Relaxed structures from a DFT study of interstitial H near the interface of Si4O5N2 on Si(001)

They can include metastable forms and reference structures, such as a clean host or a free molecule. Learned potentials proposed many of the starting structures, and made any amorphous part.

A periodic cell (H7N22O54Si154, net moment 1 μB), relaxed in r2SCAN:
237
Lattice="11.5491 0 0 0 11.5491 0 -0.5436 -0.5228 28.8671" pbc="T T T"
O 10.923 7.295 0.152
O 0.417 11.348 0.293
O 3.322 11.322 0.323
Si 10.322 11.414 0.493
Si 2.192 3.563 0.65
Si 9.311 3.84 0.562
O 5.169 6.026 0.588
Si 4.591 7.536 0.648
Si 4.965 11.252 0.621
Si 5.198 3.286 0.827
Si 9.483 7.45 0.998
Si 2.292 7.587 1.012
Si 1.864 11.35 1.118
Si 9.588 1.786 1.806
O 5.583 8.074 1.825
Si 5.494 5.238 2.032
Si 1.809 5.528 2.021
Si 9.581 9.578 1.96
Si 5.506 1.457 2.13
Si 1.857 1.826 2.228
Si 9.405 5.515 2.219
Si 5.562 9.664 2.279
Si 1.844 9.422 2.377
Si 7.611 1.72 3.252
Si 11.38 1.852 3.414
Si 7.418 5.603 3.407
Si 11.427 5.559 3.427
Si 7.646 9.652 3.384
Si 3.674 5.56 3.5
Si 11.368 9.453 3.515
Si 3.72 1.72 3.627
Si 3.719 9.564 3.734
Si 7.533 3.649 4.722
Si 7.535 7.607 4.695
Si 7.621 -0.065 4.809
Si 11.391 7.497 4.814
Si 11.403 11.442 4.792
Si 3.734 3.685 4.909
Si 11.413 3.701 4.855
Si 3.735 7.511 4.869
Si 3.677 11.443 5.053
Si 9.442 7.531 6.133
Si 9.513 -0.108 6.192
Si 1.784 3.682 6.232
Si 5.685 3.675 6.204
Si 9.45 3.7 6.155
Si 1.777 7.531 6.187
Si 5.682 7.555 6.175
Si 5.702 11.43 6.213
Si 1.711 11.424 6.27
Si 5.697 5.626 7.544
Si 9.459 5.626 7.534
Si 5.679 9.483 7.538
Si 9.489 9.475 7.508
Si 1.774 1.784 7.613
Si 5.679 1.774 7.583
Si 9.499 1.796 7.564
Si 1.79 5.626 7.577
Si 1.767 9.457 7.557
Si 3.741 1.769 8.912
Si 7.587 1.766 8.94
Si -0.154 5.629 8.918
Si 3.751 5.634 8.909
Si 7.579 5.628 8.948
Si -0.152 9.473 8.908
Si 3.735 9.492 8.875
Si 7.589 9.486 8.914
Si -0.139 1.783 8.952
Si -0.115 -0.161 10.296
Si 3.739 -0.154 10.263
Si 7.586 -0.155 10.313
Si -0.125 3.7 10.29
Si 3.751 3.688 10.264
Si 7.576 3.685 10.281
Si -0.141 7.57 10.281
Si 3.763 7.587 10.259
Si 7.589 7.574 10.287
Si 1.84 -0.144 11.646
Si 9.492 3.644 11.623
Si 1.829 3.68 11.621
Si 5.662 3.687 11.649
Si 1.823 7.604 11.596
Si 5.633 -0.151 11.658
Si 9.522 -0.161 11.669
Si 5.68 7.611 11.664
Si 9.493 7.587 11.667
Si 9.534 5.577 12.904
Si 1.877 5.653 12.883
Si 1.816 1.767 13.034
Si 5.632 1.764 13.028
Si 9.51 1.753 13.041
Si 5.687 5.637 12.964
Si 1.854 9.497 13.029
Si 5.664 9.521 13.088
Si 9.488 9.502 13.076
Si -0.058 5.578 14.165
Si 7.646 5.673 14.248
Si 3.758 5.686 14.301
Si -0.111 1.745 14.412
Si 7.559 1.659 14.371
Si 3.731 1.811 14.434
Si -0.086 9.511 14.365
Si 3.746 9.456 14.478
Si 7.574 9.631 14.494
Si 0.003 7.478 15.5
Si 0.086 3.753 15.641
Si 7.632 7.592 15.595
Si 3.763 3.819 15.725
Si -0.219 -0.175 15.822
Si 3.684 -0.131 15.779
Si 7.636 3.363 15.934
Si 3.809 7.497 15.851
Si 7.544 -0.065 16.083
Si 9.674 4.05 16.802
Si 5.738 4.496 16.801
Si 9.627 7.307 16.774
Si 5.862 6.845 16.919
Si 1.78 6.904 16.924
Si 1.722 0.175 17.028
H 1.77 1.671 17.066
Si 1.897 4.407 17.054
Si 5.436 -0.115 17.334
O 7.524 2.242 17.281
N 9.478 5.662 17.306
Si 9.576 -0.031 17.474
H 9.747 3.343 18.096
O 1.391 7.803 18.246
O 5.208 10.062 18.261
N 5.309 1.275 18.445
O 5.906 3.95 18.389
O 10.096 1.146 18.525
Si 6.553 2.463 18.539
O 1.977 3.708 18.547
O 6.271 6.995 18.499
N 9.833 7.77 18.457
O 9.385 10.297 18.523
Si 9.744 6.12 18.909
Si 1.737 -0.097 19.363
O 11.135 5.486 19.442
Si 9.328 9.003 19.485
Si 4.324 9.893 19.641
Si 1.73 8.348 19.723
O 3.34 8.611 19.684
N 3.41 -0.191 19.754
Si 4.353 1.241 19.863
N 0.953 1.479 19.901
O 7.313 2.209 19.94
Si 7.119 7.06 19.878
Si 10.775 1.337 20.008
Si 1.846 3.021 20.021
N 7.736 8.672 20.03
N 1.051 9.954 20.033
N 8.503 5.962 20.066
N 3.371 2.494 20.624
O 1.294 7.097 20.726
O 7.481 -0.316 20.81
Si 0.405 5.69 20.824
O 10.541 0.025 20.919
O 10.081 2.529 20.87
H 6.13 6.771 20.917
O 10.25 9.074 20.87
O 5.347 9.683 20.873
O 1.258 4.273 20.968
Si 6.952 9.735 21.099
Si 6.966 1.182 21.174
Si -0.179 10.218 21.21
N 5.288 1.158 21.358
Si 8.99 5.66 21.688
N 10.712 5.855 22.027
Si 3.822 1.631 22.134
H 2.853 0.537 22.182
Si 9.187 2.696 22.233
O 8.562 4.182 22.186
O 7.91 1.701 22.376
O 8.087 6.714 22.526
O 7.286 9.279 22.63
O 0.522 10.412 22.671
Si 7.218 7.813 23.319
O 5.633 7.411 23.368
O 10.091 2.449 23.545
O 3.925 2.081 23.697
H 1.215 4.701 23.734
Si 10.935 6.155 23.711
O 10.79 7.742 24.063
Si 0.99 10.914 24.168
H 7.057 4.386 24.334
N 0.844 5.457 24.295
O 3.222 8.101 24.329
O 2.497 -0.053 24.409
O 9.627 5.529 24.456
O 0.033 0.585 24.611
Si 4.698 7.514 24.685
Si 3.569 1.05 24.95
Si 10.454 1.689 24.923
N 7.828 7.745 24.92
N 0.866 9.495 25.115
N 7.096 4.953 25.17
Si 8.372 6.083 25.321
Si 10.896 8.758 25.33
O 4.911 0.28 25.428
O 4.588 6.035 25.382
O 9.782 9.924 25.414
Si 2.188 8.513 25.532
O 9.194 0.933 25.607
N 5.372 8.625 25.815
Si 1.343 5.553 25.949
O 10.989 2.808 25.95
Si 7.054 8.834 26.032
N 7.271 10.556 26.023
O 3.022 1.948 26.177
Si 5.724 5.151 26.17
O 1.796 7.084 26.194
Si 8.899 11.02 26.238
O 2.473 4.476 26.386
O 2.951 9.384 26.65
Si 5.934 -0.075 26.654
O 10.87 7.923 26.71
N 5.093 3.679 26.799
N 8.866 6.156 26.944
Si 3.398 3.3 27.025
N 0.002 5.262 26.997
Si 4.447 9.108 27.166
O 6.493 1.304 27.303
Si -0.396 3.622 27.331
O 6.292 6.04 27.418
Si 10.457 6.516 27.414
O 7.452 8.385 27.55
O 9.241 11.005 27.829
Si 6.078 2.757 27.929
Si 7.626 6.8 27.949
N 5.102 10.541 27.876
O 0.724 2.841 28.189
O 4.373 7.894 28.214
O 9.885 3.591 28.3
O 7.43 3.448 28.49
H 1.226 7.307 28.524
N 3.19 3.004 28.74

A periodic cell (H7N22O54Si154, charge -1), relaxed in r2SCAN:
237
Lattice="11.5491 0 0 0 11.5491 0 -0.5436 -0.5228 28.8671" pbc="T T T"
O 10.917 7.316 0.165
O 0.398 11.341 0.306
O 3.307 11.313 0.326
Si 10.303 11.399 0.514
Si 9.303 3.846 0.584
O 5.151 6.02 0.59
Si 4.574 7.532 0.649
Si 4.95 11.249 0.626
Si 2.227 3.564 0.678
Si 5.221 3.284 0.829
Si 9.472 7.447 1.007
Si 2.276 7.581 1.017
Si 1.85 11.344 1.123
Si 9.564 1.778 1.805
O 5.569 8.069 1.824
Si 5.479 5.236 2.038
Si 1.802 5.523 2.032
Si 9.552 9.57 1.975
Si 5.493 1.451 2.13
Si 1.847 1.818 2.234
Si 9.373 5.517 2.235
Si 5.539 9.656 2.285
Si 1.819 9.414 2.38
Si 7.59 1.705 3.258
Si 11.355 1.841 3.403
Si 11.402 5.544 3.424
Si 7.389 5.601 3.422
Si 7.615 9.642 3.397
Si 3.656 5.55 3.508
Si 11.341 9.438 3.518
Si 3.705 1.706 3.628
Si 3.693 9.549 3.736
Si 7.498 3.635 4.722
Si 7.496 7.598 4.71
Si 7.583 -0.076 4.821
Si 11.372 3.683 4.846
Si 11.353 7.478 4.811
Si 11.363 11.432 4.78
Si 3.7 3.669 4.907
Si 3.701 7.498 4.874
Si 3.645 11.43 5.048
Si 9.406 7.511 6.136
Si 1.738 3.656 6.214
Si 5.648 3.651 6.2
Si 9.412 3.679 6.153
Si 1.733 7.507 6.179
Si 5.639 7.536 6.185
Si 1.668 11.414 6.246
Si 5.657 11.41 6.223
Si 9.478 11.424 6.192
Si 5.648 5.597 7.539
Si 9.413 5.602 7.534
Si 1.704 9.448 7.521
Si 5.615 9.461 7.546
Si 9.443 9.457 7.506
Si 1.717 1.764 7.598
Si 5.625 1.757 7.586
Si 9.452 1.776 7.566
Si 1.734 5.591 7.557
Si 3.672 1.75 8.9
Si 7.534 1.741 8.939
Si 3.687 5.582 8.881
Si 7.528 5.598 8.942
Si 11.35 5.596 8.914
Si 3.642 9.463 8.853
Si 7.534 9.463 8.903
Si 11.358 9.455 8.895
Si 11.363 1.756 8.951
Si 3.653 -0.178 10.232
Si 3.643 7.533 10.202
Si 7.519 -0.183 10.306
Si -0.179 3.666 10.294
Si 3.67 3.657 10.269
Si 7.516 3.656 10.282
Si -0.177 7.55 10.256
Si 7.525 7.55 10.268
Si -0.176 11.361 10.297
Si 1.78 -0.173 11.647
Si 5.539 -0.187 11.617
Si 9.435 3.611 11.62
Si 5.588 3.652 11.636
Si 1.754 7.513 11.622
Si 5.547 7.583 11.557
Si 9.46 7.565 11.612
Si 9.453 -0.193 11.666
Si 1.755 3.647 11.656
Si 9.487 5.581 12.842
Si 5.551 5.659 12.865
Si 5.542 1.708 13.004
Si 9.438 1.717 13.045
Si 1.73 5.58 12.995
Si 1.842 9.441 12.989
Si 9.441 9.45 13.049
Si 5.532 9.456 12.998
Si 1.732 1.727 13.061
Si 7.54 5.686 14.065
Si 7.462 1.626 14.35
Si -0.246 5.447 14.303
Si 3.695 5.651 14.311
Si -0.079 9.417 14.291
Si -0.199 1.697 14.448
Si 3.658 1.79 14.445
Si 7.43 9.454 14.357
Si 3.696 9.431 14.51
Si 7.355 3.75 15.277
Si -0.111 7.421 15.514
Si 7.593 7.465 15.587
Si 3.658 -0.127 15.831
Si -0.277 3.604 15.849
Si 3.627 3.796 15.76
Si -0.219 11.258 15.761
Si 7.477 -0.254 15.877
Si 3.763 7.447 15.875
Si 9.562 8.061 16.725
Si 9.069 3.79 16.781
Si 5.678 4.396 16.79
Si 1.691 6.911 16.936
Si 9.447 10.446 16.944
H 1.651 1.675 17.001
Si 5.831 6.763 16.952
Si 1.659 0.179 17.063
Si 1.702 4.375 17.062
Si 5.532 -0.12 17.294
N 9.161 5.254 17.494
O 8.31 2.465 17.661
O 1.392 7.897 18.231
O 5.324 10.057 18.226
O 6.129 3.858 18.313
N 5.67 1.262 18.422
H 9.588 1.759 18.422
N 9.742 7.754 18.433
O 2.022 3.7 18.538
O 6.273 7.001 18.519
Si 6.944 2.475 18.558
O 9.453 10.409 18.619
O 10.519 1.586 18.664
Si 9.666 6.061 18.809
Si 1.849 -0.002 19.413
O 11.133 5.581 19.407
Si 9.357 9.025 19.509
N 3.567 -0.081 19.637
O 3.4 8.69 19.631
Si 4.414 9.952 19.589
Si 1.787 8.421 19.706
Si 4.575 1.324 19.796
Si 7.143 7.092 19.89
Si 1.996 3.095 20.044
N 1.16 1.533 20.097
O 7.499 2.257 20.062
N 8.52 6.026 20.108
N 7.764 8.71 20.062
N 1.171 10.038 20.082
Si 10.987 1.494 20.199
N 3.57 2.588 20.573
O 1.34 7.164 20.7
Si 0.428 5.759 20.771
O 7.601 -0.297 20.911
O 10.637 0.107 20.949
O 1.354 4.371 20.933
H 6.149 6.843 20.939
O 10.331 9.124 20.852
O 5.395 9.764 20.861
O 10.273 2.629 21.115
Si 6.995 9.773 21.13
Si -0.113 10.279 21.205
N 5.421 1.191 21.345
Si 7.103 1.207 21.251
Si 9.023 5.71 21.693
N 10.758 5.889 22.021
H 2.962 0.58 22.099
Si 3.943 1.667 22.076
O 8.585 4.243 22.243
Si 9.245 2.78 22.365
O 8.004 1.732 22.484
O 8.13 6.749 22.572
O 7.277 9.3 22.669
O 0.541 10.43 22.695
Si 7.229 7.829 23.337
O 5.645 7.411 23.383
O 3.998 2.088 23.66
O 10.085 2.566 23.717
H 1.331 4.817 23.707
Si 10.969 6.179 23.705
O 10.819 7.768 24.065
Si 0.997 10.943 24.18
H 7.073 4.423 24.319
N 0.864 5.474 24.318
O 3.227 8.103 24.34
O 2.503 -0.007 24.377
O 9.67 5.564 24.48
O 0.029 0.603 24.638
Si 4.705 7.515 24.693
Si 3.594 1.078 24.913
N 7.835 7.758 24.942
Si 10.464 1.705 25.014
N 0.878 9.524 25.136
N 7.12 4.965 25.171
Si 8.396 6.101 25.323
Si 10.909 8.777 25.335
O 4.91 0.283 25.43
O 4.599 6.032 25.385
O 9.787 9.934 25.426
Si 2.194 8.529 25.54
O 9.2 0.937 25.674
N 5.373 8.623 25.828
Si 1.355 5.572 25.969
Si 7.054 8.835 26.048
N 7.267 10.556 26.032
O 3.039 1.985 26.135
O 11.009 2.784 26.066
Si 5.743 5.155 26.168
O 1.81 7.105 26.219
Si 8.895 11.012 26.261
O 2.488 4.502 26.419
Si 5.928 -0.076 26.657
O 10.877 7.937 26.715
O 2.96 9.405 26.651
N 5.11 3.683 26.799
Si 3.414 3.31 27.024
N 0.016 5.284 27.021
N 8.873 6.167 26.953
Si 4.448 9.108 27.174
O 6.49 1.3 27.307
Si -0.374 3.653 27.399
O 6.297 6.038 27.426
Si 10.461 6.535 27.427
O 7.443 8.389 27.569
Si 6.096 2.76 27.925
N 5.1 10.541 27.886
O 9.217 10.966 27.853
Si 7.628 6.802 27.955
O 0.748 2.858 28.232
O 4.357 7.89 28.216
O 7.466 3.44 28.45
O 9.929 3.659 28.396
H 1.217 7.3 28.528
N 3.213 2.992 28.739

A periodic cell (H13N44O108Si308, net moment 1 μB), relaxed in HSE06:
473
Lattice="11.5491 11.5491 0 -11.5491 11.5491 0 -0.5436 -0.5228 28.8671" pbc="T T T"
O -0.634 7.275 0.157
O -0.639 18.825 0.161
O 3.302 11.319 0.349
O -11.157 11.354 0.331
O 0.392 11.354 0.332
O -8.248 11.321 0.352
Si -1.249 11.415 0.529
Si 10.3 11.415 0.524
Si -2.249 3.827 0.57
O 5.155 6.03 0.621
Si -6.607 11.248 0.638
Si 4.943 11.248 0.635
Si -2.25 15.376 0.572
O 5.151 17.579 0.615
Si 2.189 3.569 0.678
Si -6.975 7.538 0.68
Si 4.576 7.538 0.682
Si 2.195 15.113 0.665
Si -6.371 14.842 0.842
Si 5.179 14.839 0.829
Si -2.073 7.443 0.997
Si 2.277 7.584 1.045
Si -2.077 18.992 1.002
Si 2.275 19.134 1.044
Si -9.705 11.353 1.143
Si 1.846 11.352 1.142
Si -1.981 13.337 1.832
Si 9.568 13.336 1.83
O -5.992 8.074 1.862
O 5.559 8.076 1.863
Si -1.988 9.57 1.975
Si 9.56 9.572 1.974
Si 1.8 17.072 2.046
Si 1.797 5.527 2.053
Si -6.064 13.009 2.143
Si 5.486 13.01 2.137
Si -6.078 16.788 2.06
Si 5.469 16.785 2.052
Si -2.164 5.511 2.224
Si 1.846 13.381 2.245
Si -2.164 17.059 2.227
Si -6.012 9.665 2.303
Si 5.537 9.666 2.303
Si -9.706 13.38 2.25
Si 1.82 9.424 2.399
Si 1.82 20.973 2.399
Si -3.963 13.273 3.268
Si 7.585 13.271 3.267
Si -0.19 1.861 3.425
Si -4.15 5.6 3.42
Si -0.148 5.559 3.441
Si -3.926 9.651 3.397
Si 7.623 9.65 3.397
Si -0.186 13.411 3.424
Si -4.148 17.149 3.425
Si -0.144 17.106 3.437
Si 3.652 5.563 3.527
Si -0.206 9.453 3.53
Si 3.654 17.111 3.523
Si -0.208 21.003 3.529
Si -7.846 13.275 3.644
Si 3.706 13.276 3.64
Si -7.856 9.569 3.754
Si 3.693 9.569 3.753
Si -4.042 7.608 4.707
Si 7.508 7.607 4.708
Si -4.045 15.197 4.744
Si 7.506 15.197 4.739
Si -0.189 7.497 4.824
Si 11.368 11.45 4.791
Si -3.957 11.488 4.819
Si -0.178 11.45 4.791
Si 7.589 11.485 4.821
Si -0.188 19.045 4.821
Si -0.167 3.704 4.871
Si 3.704 7.517 4.887
Si -7.843 15.235 4.929
Si 3.709 15.236 4.926
Si -0.164 15.254 4.87
Si 3.706 19.065 4.885
Si -7.901 11.451 5.063
Si 3.649 11.452 5.061
Si -2.137 7.535 6.142
Si -2.136 19.081 6.141
Si -2.13 3.701 6.17
Si 1.752 3.686 6.245
Si 1.741 7.537 6.196
Si -5.896 7.561 6.187
Si 5.652 7.555 6.186
Si -5.877 11.435 6.219
Si -2.065 11.449 6.194
Si 5.668 11.428 6.222
Si 9.482 11.447 6.195
Si -5.897 15.224 6.224
Si 1.755 15.235 6.244
Si 5.656 15.224 6.22
Si -2.128 15.251 6.169
Si 1.743 19.084 6.191
Si -9.877 11.438 6.259
Si 1.675 11.439 6.259
Si -2.122 5.632 7.544
Si -5.909 9.495 7.544
Si -2.095 9.485 7.51
Si 1.719 9.48 7.54
Si 5.632 9.482 7.547
Si 9.453 9.481 7.508
Si -2.122 17.181 7.545
Si 1.718 21.026 7.536
Si 1.73 1.782 7.618
Si -5.886 5.632 7.551
Si 1.753 5.632 7.585
Si -5.914 13.319 7.598
Si -2.086 13.345 7.575
Si 1.734 13.332 7.618
Si 5.64 13.318 7.593
Si 9.461 13.343 7.575
Si -5.893 17.179 7.557
Si 1.756 17.181 7.582
Si -7.877 9.516 8.849
Si -0.188 5.64 8.928
Si 3.707 5.637 8.919
Si -3.995 9.501 8.912
Si -0.184 9.498 8.902
Si 3.667 9.493 8.862
Si 7.549 9.495 8.907
Si -7.862 13.306 8.922
Si -4.003 13.314 8.945
Si 3.695 13.304 8.916
Si 7.546 13.311 8.947
Si -0.185 17.187 8.925
Si 3.715 17.191 8.91
Si -0.184 21.038 8.9
Si -0.179 1.782 8.961
Si -4.004 5.638 8.951
Si -0.176 13.335 8.96
Si -4.007 17.184 8.951
Si -7.851 7.623 10.222
Si 3.705 15.232 10.249
Si -4.015 3.688 10.274
Si -0.166 3.702 10.291
Si -4 7.593 10.279
Si -0.165 7.601 10.267
Si 3.671 7.602 10.255
Si 7.541 7.59 10.276
Si -11.715 11.388 10.309
Si -7.879 11.386 10.281
Si -4.008 11.401 10.326
Si -0.163 11.399 10.314
Si 3.688 11.376 10.27
Si 7.539 11.39 10.321
Si -7.856 15.23 10.259
Si -4.018 15.236 10.276
Si -0.161 15.253 10.292
Si -0.162 19.142 10.269
Si -2.1 3.653 11.613
Si 1.779 3.667 11.63
Si -2.071 7.627 11.627
Si 1.753 7.574 11.646
Si -5.947 7.674 11.601
Si 5.595 7.662 11.608
Si -5.943 15.235 11.626
Si -2.101 15.202 11.612
Si 1.794 15.223 11.616
Si 5.612 15.239 11.624
Si 1.791 19.148 11.604
Si -2.08 19.162 11.624
Si -9.779 11.382 11.682
Si -5.972 11.397 11.656
Si -2.077 11.417 11.696
Si 1.793 11.378 11.66
Si 5.584 11.387 11.662
Si 9.47 11.393 11.683
Si -2.048 5.629 12.827
Si -5.992 5.706 12.832
Si 5.551 5.694 12.842
Si -2.066 17.169 12.833
Si 1.76 5.602 12.948
Si 1.82 17.186 12.89
Si -2.093 1.765 13.047
Si 1.75 1.76 13.047
Si -5.98 13.311 13.014
Si 1.788 13.307 13.019
Si 5.582 13.31 13.011
Si -9.736 9.466 13.075
Si -5.918 9.537 13.106
Si -2.092 9.515 13.082
Si 1.81 9.476 13.072
Si 5.627 9.521 13.114
Si 9.46 9.492 13.078
Si -2.098 13.34 13.073
Si -4.013 5.789 14.016
Si -4.027 17.305 14.046
Si -0.137 17.083 14.139
Si -0.201 5.454 14.242
Si 3.695 5.687 14.289
Si 3.719 17.236 14.292
Si -0.176 1.718 14.433
Si -0.142 9.448 14.4
Si -4.075 13.278 14.396
Si -0.127 13.264 14.39
Si 7.499 13.271 14.373
Si -7.879 13.364 14.425
Si 3.694 13.372 14.427
Si -0.142 20.966 14.404
Si -7.821 9.472 14.515
Si 3.716 9.468 14.52
Si -3.988 9.647 14.521
Si 7.568 9.608 14.52
Si -4.158 3.868 15.255
Si -4.315 15.405 15.298
Si -0.115 7.379 15.523
Si 0.246 15.271 15.536
Si -0.111 18.908 15.536
Si -4.001 7.556 15.565
Si -4.013 19.067 15.587
Si 3.556 3.818 15.711
Si 3.715 15.372 15.731
Si -0.255 3.624 15.826
Si -11.739 11.32 15.798
Si -0.184 11.354 15.808
Si -7.826 11.457 15.813
Si 3.732 11.46 15.806
Si -7.778 7.486 15.852
Si 3.735 7.478 15.859
Si 7.618 11.527 16.052
Si -3.955 11.553 16.088
H -1.463 14.574 16.518
Si -2.457 3.864 16.741
Si -2.056 7.084 16.761
Si -6.027 15.999 16.795
Si 5.711 16.008 16.765
Si -2.062 18.549 16.759
Si -5.736 6.808 16.931
Si 5.771 6.791 16.936
Si 1.692 6.878 16.919
Si -2.713 15.333 16.873
Si 1.733 18.434 16.901
Si -9.814 11.733 17.018
Si 1.749 11.758 17.018
H -9.833 13.232 17.025
H 1.74 13.258 17.023
Si 1.686 4.373 17.063
Si 1.876 15.966 17.062
Si -6.018 11.51 17.347
Si 5.571 11.516 17.303
N -2.254 5.435 17.408
N -2.233 16.886 17.412
Si -1.885 11.536 17.471
Si 9.67 11.48 17.466
O -3.234 2.752 17.75
O -3.458 14.287 17.92
O 1.388 7.837 18.224
O -6.249 10.105 18.22
O 5.353 10.122 18.201
O 1.392 19.358 18.221
O 6.075 15.503 18.32
N -1.796 7.646 18.397
O -2.061 10.245 18.439
O 9.485 10.175 18.414
N 5.645 12.902 18.413
O -5.707 15.503 18.36
N -1.805 19.121 18.395
O -1.342 1.072 18.545
O 1.968 3.695 18.543
O 6.292 6.949 18.489
O -5.247 7.001 18.49
O -1.345 12.688 18.538
N -6.003 12.863 18.504
O 1.987 15.262 18.546
Si 6.916 14.141 18.584
Si -4.856 14.17 18.716
Si -1.858 6.026 18.943
Si -1.861 17.505 18.95
Si -2.16 8.954 19.405
Si -9.746 11.468 19.354
Si 1.838 11.505 19.353
Si -2.168 20.443 19.394
O -0.43 5.465 19.46
Si 4.423 9.949 19.545
O -0.436 16.959 19.478
O -8.152 8.629 19.598
O 3.417 8.673 19.562
Si -7.157 9.91 19.577
N 3.555 11.454 19.601
Si 1.812 8.373 19.68
N -8.05 11.394 19.666
Si 1.789 19.893 19.686
Si 4.537 12.877 19.778
N 1.015 1.468 19.934
Si -4.406 7.097 19.875
Si -7.089 12.809 19.869
N 1.024 13.043 19.944
Si -4.418 18.595 19.875
Si -0.706 1.288 20.041
Si 1.888 3.026 20.023
N 7.793 8.648 19.998
N -3.747 8.703 20.006
N -10.398 9.957 20.03
N 1.192 9.992 20.042
Si -0.705 12.867 20.038
Si 1.915 14.586 20.023
N -3.067 5.954 20.125
O 7.417 13.841 20.082
N -3.081 17.446 20.126
O -4.376 13.959 20.237
N -8.117 14.05 20.605
N 3.472 14.064 20.566
O 1.356 7.104 20.673
O -1.166 9.025 20.738
O 1.329 18.632 20.678
O -1.192 20.542 20.738
Si 0.434 5.711 20.814
O -6.148 9.681 20.813
O 5.413 9.708 20.798
O 7.558 11.233 20.817
O -4.058 11.288 20.83
Si 0.425 17.233 20.826
O -1.412 2.463 20.91
H 6.129 6.829 20.921
H -5.408 6.875 20.921
O -0.941 11.529 20.899
O 10.596 11.508 20.916
O -1.469 14.009 20.908
O 1.297 4.292 20.958
O 1.314 15.833 20.973
Si 7.015 9.729 21.06
Si -4.548 9.761 21.071
Si -0.094 10.187 21.17
Si 7.046 12.725 21.219
Si -0.118 21.705 21.174
Si -4.611 12.746 21.311
N 5.367 12.714 21.322
N -6.288 12.629 21.434
Si -2.543 5.658 21.729
Si -2.554 17.177 21.738
N -0.807 5.887 22.029
N -0.819 17.409 22.037
H 2.911 12.05 22.081
H -8.799 12.116 22.137
Si 3.88 13.149 22.062
Si -7.767 13.154 22.125
O -2.915 4.158 22.2
O -2.936 15.692 22.24
Si -2.31 2.667 22.266
Si -2.343 14.197 22.285
O 7.973 13.21 22.448
O -3.618 13.204 22.501
O -3.473 6.692 22.561
O 7.305 9.247 22.59
O -4.241 9.271 22.598
O -3.476 18.226 22.557
O -11.01 10.333 22.66
O 0.544 10.361 22.661
Si -4.337 7.821 23.317
Si 7.21 7.803 23.318
O -5.924 7.441 23.373
O 5.623 7.425 23.375
O -1.412 2.445 23.582
O 3.955 13.579 23.634
O -1.413 13.963 23.574
H 1.241 4.736 23.727
Si -0.603 6.169 23.72
O -7.663 13.6 23.688
H 1.246 16.288 23.729
Si -0.611 17.706 23.725
O -0.762 7.749 24.086
O -0.771 19.288 24.082
Si -10.556 10.869 24.153
Si 1.004 10.881 24.155
H -4.482 4.382 24.344
N 0.842 5.459 24.308
O 3.222 8.082 24.349
N 0.837 17.004 24.313
O -1.922 5.544 24.447
O -8.33 8.084 24.351
O -9.057 11.471 24.399
O 2.503 11.491 24.363
H -4.486 15.92 24.353
O -1.925 17.082 24.459
O 0.026 0.533 24.586
O 0.037 12.083 24.615
Si -6.848 7.514 24.699
Si 4.701 7.507 24.701
Si -1.071 1.653 24.944
N -3.736 7.755 24.921
Si 3.582 12.586 24.909
N -3.737 19.293 24.922
Si -7.995 12.579 24.951
Si -1.071 13.198 24.951
N 0.878 9.478 25.124
N 0.867 21.019 25.127
N -4.444 4.956 25.173
N -4.451 16.496 25.18
Si -3.177 6.097 25.313
Si -3.182 17.635 25.321
O -6.942 6.03 25.381
O 4.6 6.025 25.387
Si -0.644 8.752 25.359
O -6.653 11.812 25.435
O 4.903 11.805 25.424
Si -0.653 20.292 25.356
O -1.768 9.902 25.474
O 9.776 9.897 25.467
Si -9.364 8.489 25.554
Si 2.189 8.488 25.551
O -2.337 12.456 25.634
O 9.212 12.455 25.622
N -6.185 8.621 25.837
N 5.365 8.615 25.837
O -0.525 2.748 25.987
Si 1.336 5.535 25.961
Si -4.505 8.834 26.044
Si 7.046 8.828 26.043
N 7.263 10.55 26.043
N -4.287 10.555 26.045
O -0.535 14.31 25.981
Si 1.334 17.086 25.964
O 3.044 13.507 26.124
Si -5.814 5.148 26.175
O 1.802 7.06 26.215
O -8.524 13.485 26.18
Si -5.822 16.691 26.182
O 1.799 18.611 26.219
Si -2.656 11.007 26.276
Si 8.893 11.007 26.27
O 2.463 4.455 26.387
O 2.466 16.011 26.388
O -0.65 7.902 26.727
O -8.606 9.358 26.672
O 2.946 9.357 26.67
Si -5.636 11.465 26.667
Si 5.915 11.462 26.661
O -0.662 19.447 26.726
N -6.463 15.224 26.811
N 5.094 15.228 26.803
N -2.681 6.168 26.934
N -2.686 17.708 26.942
N -0.009 5.238 27
Si -8.157 14.838 27.032
Si 3.4 14.84 27.012
N -0.01 16.788 27.006
Si -7.11 9.097 27.191
Si 4.442 9.094 27.19
Si -0.403 3.599 27.349
O -5.09 12.846 27.316
O 6.459 12.845 27.307
Si -0.407 15.149 27.349
O -5.25 6.029 27.427
Si -1.091 6.502 27.422
O -5.255 17.576 27.43
Si -1.096 18.047 27.426
O -4.103 8.38 27.556
O 7.447 8.375 27.555
Si -3.919 6.798 27.945
N -6.467 10.536 27.894
N 5.084 10.535 27.89
O -2.334 11.004 27.868
O 9.219 11.007 27.861
Si -5.49 14.299 27.946
Si 6.063 14.299 27.937
Si -3.924 18.343 27.949
O 0.703 2.844 28.238
O 0.701 14.387 28.23
O -1.688 3.571 28.293
O -7.18 7.896 28.251
O 4.37 7.896 28.252
O -1.689 15.12 28.297
O -4.135 3.421 28.512
O -4.137 14.972 28.516
H 1.216 7.288 28.554
H 1.212 18.841 28.554
N 3.18 14.544 28.728
N -8.372 14.556 28.748
